Relaxed structures from a DFT study of a free-standing (111) film of 5 cation layers cut from polar orthorhombic (Pca21) Hf0.5Zr0.5O2; polar axis c, Hf and Zr in alternate planes, with 1 × (F⁻ added on the positive face and O replaced by F on the negative face) per 45 Å² cell

They can include metastable forms, forms that only their symmetry keeps from distorting, and reference structures, such as a clean host or a free molecule. Many lattices were held, and may come from another functional. Learned potentials proposed many of the starting structures, and made any amorphous part.

A film (2 F, 10 Hf, 39 O and 10 Zr atoms), relaxed in r2SCAN+rVV10:
61
Lattice="7.1419 0 0 3.5415 6.3552 0 0 0 28.5" pbc="T T F"
F 6.034 4.593 7.012
O 0.819 0.233 7.579
O 8.738 5.74 7.612
O 3.661 2.548 7.762
Zr 3.52 4.906 8.268
Hf 5.223 1.308 8.515
Zr 1.832 1.683 8.484
O 6.896 2.539 8.474
Hf 7.188 4.631 8.605
O 3.374 0.287 9.152
O 9.053 3.727 9.284
O 5.085 4.618 9.512
O 6.366 0.026 9.765
O 4.639 2.046 10.416
O 1.586 1.415 10.522
O 7.24 4.618 10.816
Zr 3.482 0.444 11.289
Hf 8.812 3.355 11.446
Zr 5.347 3.701 11.369
Hf 7.166 0.232 11.586
O 3.335 4.491 11.659
O 6.963 2.287 12.082
O 5.444 5.768 12.259
O 5.169 0.203 12.387
O 2.856 2.026 12.627
O 8.181 4.067 13.382
O 5.151 3.429 13.486
O 7.246 0.275 13.818
Zr 7.026 2.457 14.221
Zr 8.908 5.708 14.334
Hf 5.224 5.351 14.398
O 3.358 0.147 14.543
Hf 3.582 2.25 14.513
O 3.366 4.296 15.041
O 5.433 1.436 15.202
O 1.592 2.189 15.302
O 6.435 4.056 15.577
O 4.635 6.039 16.344
O 8.727 5.47 16.451
O 3.65 2.297 16.757
Zr 3.442 4.478 17.163
Zr 1.786 1.347 17.267
Hf 5.22 1.042 17.396
Hf 7.138 4.289 17.449
O 6.919 2.161 17.468
O 6.926 6.303 18.007
O 8.976 3.459 18.127
O 5.164 4.147 18.248
O 10.029 6.071 18.537
O 1.592 1.163 19.348
O 4.594 1.739 19.321
O 7.224 4.345 19.716
Zr 3.462 0.101 20.207
Hf 8.721 2.993 20.19
Zr 5.31 3.469 20.193
Hf 10.561 6.346 20.433
O 3.285 4.081 20.469
O 6.904 2.113 20.925
O 5.272 5.506 20.986
O 8.706 6.152 21.17
F 2.75 1.722 21.488

A film (2 F, 10 Hf, 39 O and 10 Zr atoms), relaxed in r2SCAN+rVV10:
61
Lattice="7.1419 0 0 3.5415 6.3552 0 0 0 28.4" pbc="T T F"
F 8.372 3.395 6.979
O 0.982 0.146 7.466
O 8.753 5.859 7.572
O 3.693 2.618 7.744
Zr 3.466 4.956 8.249
Zr 1.786 1.774 8.306
Hf 5.152 1.374 8.513
O 6.806 2.565 8.583
Hf 7.338 4.598 8.609
O 3.376 0.281 9.084
O 5.174 4.57 9.31
O 9.1 3.798 9.35
O 6.416 0.05 9.697
O 1.591 1.462 10.423
O 4.589 2.078 10.409
O 7.266 4.658 10.749
Zr 3.463 0.473 11.211
Zr 5.367 3.744 11.269
Hf 8.843 3.366 11.42
Hf 7.181 0.284 11.524
O 3.375 4.523 11.582
O 6.963 2.329 12.013
O 5.448 5.793 12.178
O 5.175 0.224 12.311
O 2.831 2.041 12.587
O 8.181 4.101 13.328
O 5.154 3.455 13.406
O 7.258 0.313 13.749
Zr 7.025 2.492 14.157
Hf 5.226 5.374 14.327
Zr 8.913 5.748 14.26
O 3.359 0.174 14.477
Hf 3.587 2.281 14.455
O 3.37 4.328 14.968
O 5.437 1.464 15.136
O 1.592 2.226 15.244
O 6.424 4.081 15.513
O 4.635 6.069 16.274
O 8.727 5.497 16.382
O 3.653 2.326 16.689
Zr 3.442 4.508 17.093
Zr 1.786 1.376 17.199
Hf 5.221 1.068 17.331
O 6.918 2.19 17.404
Hf 7.139 4.317 17.382
O 6.926 6.332 17.938
O 8.978 3.487 18.06
O 5.164 4.178 18.18
O 10.03 6.1 18.469
O 1.593 1.192 19.281
O 4.594 1.768 19.253
O 7.224 4.375 19.647
Zr 3.462 0.131 20.139
Hf 8.721 3.022 20.122
Zr 5.309 3.499 20.124
Hf 7.021 0.02 20.366
O 3.285 4.111 20.401
O 6.904 2.143 20.855
O 5.272 5.535 20.92
O 8.707 6.181 21.102
F 2.75 1.752 21.421
